Relaxed structures: amorphous Hf36Sc26Zr23Al15 oxide

A learned potential made each cell by melting and quenching, and DFT then relaxed it at 0 K.

A cell of the glass, with its volume free (Al5Hf13O63Sc9Zr8), relaxed in r2SCAN+rVV10:
98
Lattice="10.5285 0 0 0 10.5285 0 0 0 10.5285" pbc="T T T"
Sc 1.801 8.96 0.031
O 7.961 0.449 0.201
O 3.161 3.584 0.18
O 0.072 7.629 0.213
O 9.997 3.427 0.548
O 6.844 3.559 0.539
O 4.871 5.309 0.461
Zr 9.943 1.352 0.584
O 1.322 5.358 0.768
Sc 7.058 9.075 0.831
Zr 2.792 1.572 0.852
O 8.587 5.486 0.897
O 6.344 7.185 0.896
O 3.349 7.402 0.979
O 3.23 10.12 1.229
Zr 6.665 1.581 1.319
Sc 3.205 5.411 1.7
Zr 6.547 5.381 1.693
O 1.013 1.04 1.768
Hf 10.25 4.867 1.933
Al 10.153 8.017 1.891
O 1.107 8.917 2.173
O 8.507 8.537 2.31
O 6.2 10.364 2.331
O 8.75 1.543 2.35
Zr 3.764 8.719 2.548
O 3.186 2.431 2.737
O 6.208 2.503 3.043
O 10.348 6.613 2.993
O 4.806 5.065 3.122
O 1.505 4.569 3.207
O 9.322 3.94 3.546
O 7.418 5.987 3.482
O 3.004 6.94 3.453
O 5.431 7.889 3.454
Sc 1.064 10.442 3.551
Al 9.34 2.167 3.934
Al 1.89 2.961 3.857
Hf 7.449 8.019 3.971
O 3.023 9.906 4.035
O 0.548 1.899 4.123
Sc 6.587 0.758 4.186
Sc 4.691 3.186 4.18
Zr 1.341 6.377 4.435
O 9.989 9.864 4.5
Hf 4.666 6.467 4.844
Hf 8.741 5.333 4.912
O 8.042 1.759 5.062
O 4.964 1.275 5.152
O 2.899 3.212 5.243
O 8.99 7.357 5.164
O 6.822 9.523 5.158
O 1.297 8.022 5.597
O 5.105 4.613 5.781
O 0.147 5.241 5.778
O 2.879 5.916 5.829
O 6.441 6.999 5.8
Hf 3.818 10.292 5.906
O 4.045 8.204 6.129
Hf 10.056 8.876 6.204
O 7.801 4.384 6.263
O 9.829 2.721 6.599
O 2.171 0.313 6.668
Hf 8.006 2.266 7.087
Al 0.179 4.088 7.123
Zr 3.427 4.062 7.059
Hf 6.471 8.906 7.091
O 10.173 0.005 7.363
Sc 6.437 5.512 7.409
Hf 2.341 7.28 7.354
O 8.469 8.474 7.519
O 7.363 0.365 7.558
O 1.538 3.086 7.737
O 4.909 10.165 7.673
O 0.427 7.735 7.917
O 4.175 2.626 8.126
Hf 1.162 1.025 8.227
O 2.137 5.414 8.225
O 5.955 7.43 8.295
O 6.888 3.445 8.432
O 4.695 5.25 8.445
O 10.173 4.784 8.719
O 7.882 5.802 8.865
Sc 8.756 10.28 8.854
O 3.065 7.999 9.049
O 9.07 2.078 9.055
Zr 9.385 7.166 9.135
Al 4.522 0.027 9.367
O 2.734 0.216 9.409
Sc 5.058 3.539 9.642
Hf 8.419 4.04 9.729
Hf 1.423 4.133 9.727
Hf 4.811 7.16 9.911
O 8.304 8.593 9.938
O 0.147 10.343 9.874
O 1.224 2.123 10.043
O 5.324 9.215 10.216
O 4.989 1.445 10.516

A cell of the glass, with its volume free (Al6Hf13O66Sc10Zr8), relaxed in r2SCAN+rVV10:
103
Lattice="10.6869 0 0 0 10.6869 0 0 0 10.6869" pbc="T T T"
O 7.725 10.542 0.003
Sc 1.35 0.208 0.124
O 3.364 1.139 0.096
Hf 0.444 3.404 0.12
O 2.478 4.103 0.069
Sc 3.273 8.33 0.064
O 7.184 5.254 0.24
Hf 4.303 2.892 0.45
O 9.372 4.334 0.57
O 9.839 9.105 1.118
O 1.785 9.182 1.07
Hf 6.284 9.596 1.114
O 6.89 2.637 1.182
O 2.593 6.626 1.237
O 0.502 1.694 1.302
Zr 6.045 6.506 1.251
Sc 0.527 7.482 1.296
O 4.693 4.765 1.414
Al 7.9 4.105 1.522
O 4.691 8.276 1.607
Al 2.644 4.909 1.693
O 0.888 4.405 2.154
O 3.204 3.063 2.348
O 7.256 8.362 2.477
O 9.7 6.934 2.61
O 6.194 0.055 2.724
Al 10.104 1.754 2.68
O 8.963 0.447 2.775
O 7.378 5.294 2.796
O 8.966 3.175 2.863
Hf 3.458 7.408 3.139
Hf 9.204 9.101 3.085
Sc 7.292 1.653 3.293
O 5.309 6.445 3.257
O 1.428 7.5 3.254
Sc 4.703 4.204 3.433
O 2.96 5.31 3.525
Zr 9.518 5.317 3.75
Hf 1.746 3.438 3.848
O 5.556 2.481 3.908
O 0.575 1.836 3.999
O 4.264 9.017 4.037
Sc 6.237 9.116 4.172
O 0.141 9.488 4.239
Al 6.6 5.911 4.472
O 8.142 9.491 4.843
O 0.47 4.67 4.967
Zr 0.873 7.757 5.127
O 3.05 0.509 5.238
O 3.263 3.382 5.193
O 8.018 4.957 5.163
O 9.661 7.022 5.156
O 7.846 1.758 5.294
O 5.269 5.036 5.27
O 3.049 7.275 5.276
Sc 0.927 0.356 5.404
O 6.735 7.403 5.39
Zr 4.663 1.729 5.572
O 5.748 10.628 5.705
Sc 3.69 9.396 5.879
Zr 3.532 5.484 6.102
Hf 7.835 0.036 6.422
Sc 7.898 3.404 6.515
O 1.646 9.254 6.457
O 9.887 0.104 6.563
O 1.196 1.739 6.837
O 5.89 2.9 6.819
Hf 8.298 7.347 6.761
O 1.113 6.678 6.968
O 9.767 3.095 7.113
Hf 0.261 4.803 7.172
O 9.168 5.602 7.452
O 2.366 4.309 7.609
O 3.806 1.666 7.657
O 4.32 6.362 7.683
O 7.33 9.037 7.704
O 4.499 9.283 7.716
Al 2.315 2.533 7.888
O 9.742 8.234 7.97
Hf 10.27 1.368 8.119
O 8.092 1.09 8.156
O 7.208 6.535 8.347
Zr 1.047 8.502 8.276
Al 5.772 3.156 8.512
Zr 5.73 7.865 8.691
O 7.469 3.61 8.832
Hf 4.135 0.21 9.041
O 0.078 4.643 9.185
O 1.332 2.07 9.309
Sc 3.272 5.581 9.324
O 2.431 9.864 9.279
O 4.553 3.963 9.416
O 10.597 10.186 9.354
Hf 8.721 5.379 9.519
O 2.009 7.238 9.484
O 5.639 1.704 9.62
Zr 8.949 8.874 9.938
O 9.632 2.128 9.977
Hf 7.72 1.76 10.071
O 5.054 9.515 10.146
O 4.713 6.786 10.176
O 9.726 7.021 10.298
O 7.047 8.001 10.576

A cell of the glass, with its volume free (Al5Hf13O65Sc9Zr9), relaxed in r2SCAN+rVV10:
101
Lattice="10.617 0 0 0 10.617 0 0 0 10.617" pbc="T T T"
O 10.428 6.334 0.287
Sc 1.376 4.878 0.424
O 7.605 4.48 0.451
Sc 1.733 8.165 0.568
Hf 8.473 2.465 0.728
Hf 6.779 9.193 0.779
O 2.611 3.045 0.916
Zr 4.644 6.692 1.159
O 1.294 10.109 1.29
Zr 9.127 5.378 1.469
O 2.72 5.863 1.534
O 3.44 8.291 1.725
O 9.925 1.086 1.779
O 6.357 7.575 1.905
O 8.43 9.407 1.956
O 7.365 1.467 2.093
O 5.503 10.074 2.118
O 0.405 4.93 2.391
O 8.882 3.573 2.543
O 0.802 7.731 2.509
O 3.071 0.641 2.661
Zr 3.176 2.594 2.744
Al 8.58 0.286 2.906
O 8.594 6.63 2.892
Hf 0.986 0.406 3.036
O 5.072 5.879 3.024
O 5.228 2.578 3.115
Al 5.778 0.832 3.158
Hf 1.898 6.255 3.319
Sc 9.677 8.238 3.332
Zr 3.826 9.32 3.445
O 1.154 2.351 3.552
Sc 7.42 2.821 3.826
Hf 6.749 6.901 3.832
O 3.092 4.264 3.908
Sc 10.343 3.777 4.018
O 9.916 10.223 3.982
O 7.274 0.568 4.194
O 7.158 4.83 4.155
Sc 5.016 4.509 4.495
O 3.069 7.416 4.464
O 2.032 9.937 4.459
O 4.808 0.187 4.617
O 5.373 8.367 4.575
O 9.156 2.338 4.896
O 1.142 5.107 4.872
O 7.99 8.424 4.92
O 10.465 7.534 5.169
O 6.156 3.108 5.505
O 2.968 2.069 5.569
Al 2.357 3.793 5.599
Sc 6.403 9.963 5.648
O 5.901 6.119 5.73
O 9.237 4.996 5.826
Zr 2.279 0.25 6.247
Hf 4.257 7.423 6.198
Al 9.486 1.312 6.272
Hf 9.483 8.932 6.298
O 3.841 4.389 6.418
Zr 7.361 4.658 6.401
O 0.265 0.198 6.484
Hf 0.304 6.01 6.498
O 8.287 0.032 6.707
O 1.001 3.679 6.793
Sc 4.743 2.425 6.912
O 2.336 6.516 7.045
O 3.083 9.053 6.989
O 5.654 8.744 7.186
O 5.723 0.68 7.375
O 9.244 2.249 7.747
O 0.321 7.962 7.655
O 8.402 7.952 7.676
O 6.786 3.135 7.789
O 3.268 0.998 7.925
O 4.681 6.669 8.041
Al 2.081 7.943 8.244
O 10.169 5.438 8.35
O 7.131 5.581 8.304
Zr 7.401 1.155 8.487
Sc 3.367 5.263 8.465
Hf 0.067 3.415 8.58
Zr 6.484 7.552 8.631
O 4.408 3.313 8.804
Hf 4.432 10.037 8.88
O 1.921 4.011 9.274
Hf 9.652 7.289 9.266
O 1.011 1.557 9.382
Hf 6.271 4.139 9.54
O 2.619 9.179 9.455
O 6.604 10.046 9.456
Hf 2.989 2.137 9.713
O 2.14 6.7 9.651
O 8.841 0.853 10.043
O 6.812 2.275 10.141
O 10.55 8.885 10.057
O 7.901 7.604 10.247
O 5.23 8.188 10.218
O 4.214 0.726 10.317
O 4.846 5.332 10.308
Zr 0.047 0.188 10.514
O 10.095 3.618 10.592

A cell of the glass, with its volume free (Al5Hf13O63Sc9Zr8), relaxed in r2SCAN+rVV10:
98
Lattice="10.8085 0 0 0 10.8085 0 0 0 10.8085" pbc="T T T"
O 6.861 2.264 0.15
O 3.95 2.909 0.102
O 3.26 8.839 0.068
Sc 5.031 1.138 0.264
Sc 8.967 5.027 0.459
O 5.039 5.711 0.523
O 2.179 5.814 0.666
O 0.703 10.807 0.864
Al 6.228 6.89 1.036
O 8.799 9.225 0.983
Hf 1.631 1.919 1.198
O 3.25 0.645 1.367
Sc 3.744 4.427 1.381
O 0.922 8.083 1.416
O 7.761 6.312 1.61
Hf 2.189 9.62 1.662
Zr 7.204 10.009 1.678
Al 1.067 6.416 1.915
O 10.389 5.495 2.029
O 8.347 3.861 2.083
O 5.877 8.227 2.117
O 5.657 0.796 2.236
Hf 6.952 2.523 2.203
O 10.775 2.479 2.186
O 2.336 3.39 2.362
O 8.289 0.904 2.453
O 5.304 3.88 2.663
O 3.555 9.399 3.128
O 1.502 0.239 3.304
Hf 8.677 5.532 3.32
Hf 10.163 1.026 3.408
O 1.786 5.918 3.447
Sc 3.857 0.622 3.463
Sc 0.818 3.996 3.625
O 7.319 9.509 3.746
Hf 5.274 8.626 3.998
O 10.081 9.85 3.975
O 6.581 2.298 4.376
O 3.775 2.394 4.41
O 7.107 4.933 4.45
O 9.878 4.479 4.585
O 8.656 7.105 4.609
Al 8.774 8.838 4.622
Hf 5.298 3.759 4.679
O 0.532 2.199 4.789
O 3.9 7.365 4.752
Al 2.236 6.794 4.897
O 5.21 10.508 4.887
O 8.965 1.482 4.995
O 1.1 8.078 5.05
Zr 7.21 0.426 5.096
Zr 1.082 9.973 5.186
O 2.078 4.266 5.623
O 6.183 7.708 5.587
O 2.842 0.172 5.719
Zr 2.286 2.265 5.859
Sc 9.449 3.143 6.034
O 5.227 5.211 6.141
Hf 7.328 6.079 6.149
O 8.323 9.721 6.062
O 2.568 6.519 6.627
O 0.076 10.664 6.702
Hf 4.526 7.086 6.785
O 4.158 2.244 6.947
Zr 4.617 0.26 6.964
O 6.571 0.707 6.961
O 8.079 4.285 7.167
O 0.135 3.869 7.334
Al 1.873 5.018 7.301
O 8.835 6.777 7.39
O 4.669 9.093 7.582
Sc 9.151 10.669 7.633
O 1.839 1.952 7.833
O 8.916 1.953 7.853
O 6.291 6.629 7.921
Sc 9.904 5.352 8.346
O 3.187 4.549 8.449
O 0.974 5.928 8.583
Zr 0.052 2.259 8.83
O 5.564 3.396 8.808
Hf 3.495 2.67 8.891
Hf 7.524 3.187 8.982
O 3.932 7.105 8.964
O 8.716 9.221 9.015
O 4.281 0.503 9.128
Hf 7.951 7.415 9.096
Sc 5.299 5.385 9.334
O 10.278 0.445 9.406
O 0.893 8.575 9.474
Hf 4.774 9.065 9.646
O 9.553 3.715 9.739
O 7.358 5.073 9.784
Zr 2.073 7.068 9.856
O 9.494 6.585 10.037
O 1.475 2.666 10.208
O 6.283 7.731 10.262
Zr 10.328 9.545 10.48
O 6.022 10.2 10.795

A cell of the glass, with its volume free (Al6Hf13O66Sc10Zr8), relaxed in r2SCAN+rVV10:
103
Lattice="10.6304 0 0 0 10.6304 0 0 0 10.6304" pbc="T T T"
O 10.052 1.667 0.064
Zr 4.644 9.723 0.149
O 8.745 6.183 0.18
Hf 7.089 7.592 0.163
O 0.365 8.259 0.181
O 2.806 0.471 0.271
Zr 0.494 3.789 0.426
O 2.847 8.688 0.593
Zr 2.111 6.84 0.838
O 4.375 3.508 1.102
O 1.99 2.662 1.307
O 6.998 3.393 1.255
O 6.374 5.954 1.287
O 8.411 8.682 1.326
O 7.537 0.831 1.417
O 9.416 3.65 1.514
O 0.615 10.456 1.455
O 3.787 6.021 1.602
O 5.773 8.511 1.574
O 4.531 0.199 2.048
Hf 9.551 1.331 2.017
Zr 5.65 2.017 2.042
O 1.201 5.176 2.012
Hf 10.203 8.777 2.152
Zr 2.496 0.832 2.35
Sc 7.04 9.761 2.6
Sc 3.051 4.198 2.694
O 1.328 7.624 2.673
Hf 7.853 4.151 3.027
Sc 5.322 6.712 3.005
O 9.302 10.274 3.229
O 0.486 1.713 3.412
O 3.746 2.208 3.369
O 8.514 2.292 3.539
Al 0.388 6.03 3.465
O 6.078 3.295 3.611
O 9.671 7.326 3.559
O 1.978 10.078 3.746
O 9.827 4.711 3.913
O 7.171 5.876 3.913
O 4.396 8.29 3.907
O 6.395 0.647 4.029
O 3.963 5.474 4.059
O 7.017 8.536 4.172
Al 0.118 3.226 4.33
O 1.756 3.905 4.29
Al 8.139 7.24 4.438
Zr 2.532 8.247 4.482
O 1.307 6.519 4.954
Sc 0.481 0.216 5.067
Zr 4.909 2.094 5.118
Hf 8.016 1.211 5.316
Sc 5.541 9.374 5.5
Sc 2.864 4.947 5.64
O 9.735 2.609 5.694
O 4.275 0.377 5.945
O 1.307 9.129 6.006
O 9.383 10.421 6.009
O 8.649 7.439 6.132
O 6.678 2.443 6.203
O 1.678 1.152 6.275
O 3.726 8.6 6.315
O 4.227 3.467 6.357
Sc 0.097 7.466 6.422
O 6.968 10.512 6.5
O 1.361 3.945 6.94
O 7.994 4.608 7.11
O 6.207 8.196 7.109
O 5.399 5.735 7.224
O 2.75 6.37 7.155
Hf 2.803 10.29 7.257
Hf 9.846 3.856 7.376
Hf 8.256 9.309 7.447
Sc 7.245 6.447 7.474
Al 1.703 2.327 7.639
Zr 6.003 3.779 7.704
O 10.539 5.904 7.76
Hf 4.346 7.442 7.949
O 10.601 2.073 8.044
O 10.226 8.472 8.014
O 3.136 1.469 8.304
Sc 1.859 5.241 8.512
O 3.769 9.319 8.789
O 8.743 0.04 8.856
O 8.07 7.681 8.9
O 1.086 10.4 9.019
O 7.301 2.727 9.093
Al 10.292 0.796 9.151
O 4.555 3.782 9.178
O 6.681 5.252 9.337
O 1.832 3.373 9.425
O 9.764 4.058 9.416
Hf 9.991 7.07 9.457
O 3.225 6.182 9.689
O 5.314 7.336 9.809
Sc 7.229 0.859 9.99
O 6.529 9.616 9.982
Hf 3.466 2.305 10.161
O 0.822 5.767 10.226
Hf 8.028 4.203 10.379
O 5.257 1.241 10.467
Hf 4.902 5.328 10.557
Al 1.534 9.796 10.607

A cell of the glass, with its volume free (Al5Hf13O65Sc9Zr9), relaxed in r2SCAN+rVV10:
101
Lattice="10.6526 0 0 0 10.6526 0 0 0 10.6526" pbc="T T T"
Zr 3.005 1.482 0.201
Al 9.133 3.134 0.289
Al 10.513 0.129 0.412
O 7.378 2.845 0.421
O 9.838 8.992 0.366
O 0.451 6.166 0.461
Hf 4.662 7.174 0.496
Sc 7.64 8.451 0.504
O 1.991 3.408 0.733
O 1.615 0.124 0.831
O 5.942 0.745 0.996
O 3.513 5.695 1.246
Al 10.416 7.597 1.271
O 8.798 7.099 1.744
O 3.894 8.811 1.708
Al 6.435 2.237 1.757
O 4.874 3.061 1.848
O 9.791 3.79 1.785
O 6.058 6.887 1.923
O 9.924 0.46 2.042
O 3.539 0.728 2.188
O 7.308 9.549 2.214
Hf 1.049 4.086 2.427
Hf 5.315 10.096 2.438
O 0.878 8.171 2.505
Sc 4.965 5.038 2.604
Hf 2.228 9.73 2.585
O 7.666 1.977 2.99
Al 3.966 2.26 3.239
Zr 8.605 0.049 3.349
Sc 7.658 6.742 3.34
O 2.174 2.675 3.368
O 6.928 4.78 3.405
Sc 8.633 3.636 3.503
O 1.603 5.645 3.544
O 5.248 1.089 3.786
O 1.595 0.172 4.163
O 10.582 3.58 4.209
O 4.331 3.772 4.194
O 4.319 6.221 4.15
O 9.526 8.953 4.182
O 3.055 8.801 4.326
O 5.77 9.294 4.272
O 9.476 6.074 4.377
Hf 0.339 7.364 4.359
O 9.763 1.18 4.865
Hf 1.016 1.961 4.975
Hf 2.914 5.105 5.229
O 6.792 6.836 5.277
Zr 4.888 7.783 5.262
O 7.627 0.226 5.455
O 8.282 3.769 5.537
Sc 6.149 4.199 5.517
Hf 5.609 0.386 5.69
O 1.055 6.147 5.94
Sc 9.882 9.982 5.921
O 0.842 8.61 5.998
Hf 2.507 10.029 5.951
O 3.582 1.193 6.122
O 1.761 3.583 6.061
Zr 10.287 4.613 6.098
O 6.175 2.32 6.176
O 4.434 9.467 6.392
O 1.002 0.654 6.622
Zr 8.213 1.925 6.593
O 4.365 4.37 6.582
O 3.405 6.705 6.552
O 8.711 8.629 6.955
O 10.106 2.894 7.167
Zr 7.592 6.998 7.191
O 9.248 5.787 7.37
O 6.589 5.062 7.537
O 9.288 0.393 7.596
O 5.65 7.625 7.565
Sc 3.724 2.715 7.722
Hf 1.669 7.342 7.651
O 2.555 9.18 7.883
O 5.964 10.638 7.863
Zr 4.648 5.764 8.149
Hf 0.325 1.506 8.422
O 7.638 2.262 8.507
Zr 4.522 9.249 8.548
O 1.042 5.522 8.568
O 0.09 7.877 8.683
Hf 9.296 9.333 8.83
O 3.348 4.415 8.874
O 2.213 1.937 8.968
O 5.181 2.646 9.187
Hf 9.924 6.079 9.344
O 3.38 7.142 9.345
O 8.255 7.426 9.318
O 0.295 10.396 9.324
Sc 6.84 4.028 9.361
Zr 6.393 0.963 9.581
O 4.168 0.212 9.784
O 8.864 4.459 9.82
O 5.653 5.674 9.973
O 7.908 10.219 9.991
O 5.721 8.648 10.228
O 10.138 1.85 10.33
Sc 2.272 5.172 10.299
